Relaxed surfaces of Pd2HfAg3 (P4/nmm)

Miller indices refer to the conventional cell with roughly a = 4.0 Å, c = 12.8 Å. A slab's termination, or an adsorbate's site, needn't be the most stable one. Unless it was free, the lattice is the bulk crystal's, which may come from another functional.

A (001) slab (6 Ag, 2 Hf and 4 Pd atoms), relaxed in r2SCAN with the first 4 atoms held:
12
Lattice="3.9836 0 0 0 3.9836 0 0 0 25.5706" pbc="T T F"
Pd 0 0 11.696
Pd 1.992 1.992 11.696
Hf 0 1.992 13.617
Pd 1.992 0 13.818
Ag 0 0 7.542
Ag 1.992 1.992 7.542
Pd 0 1.992 9.583
Hf 1.992 0 9.784
Ag 0 0 15.904
Ag 1.992 1.992 15.904
Ag 1.992 0 18.002
Ag 0 1.992 18.05
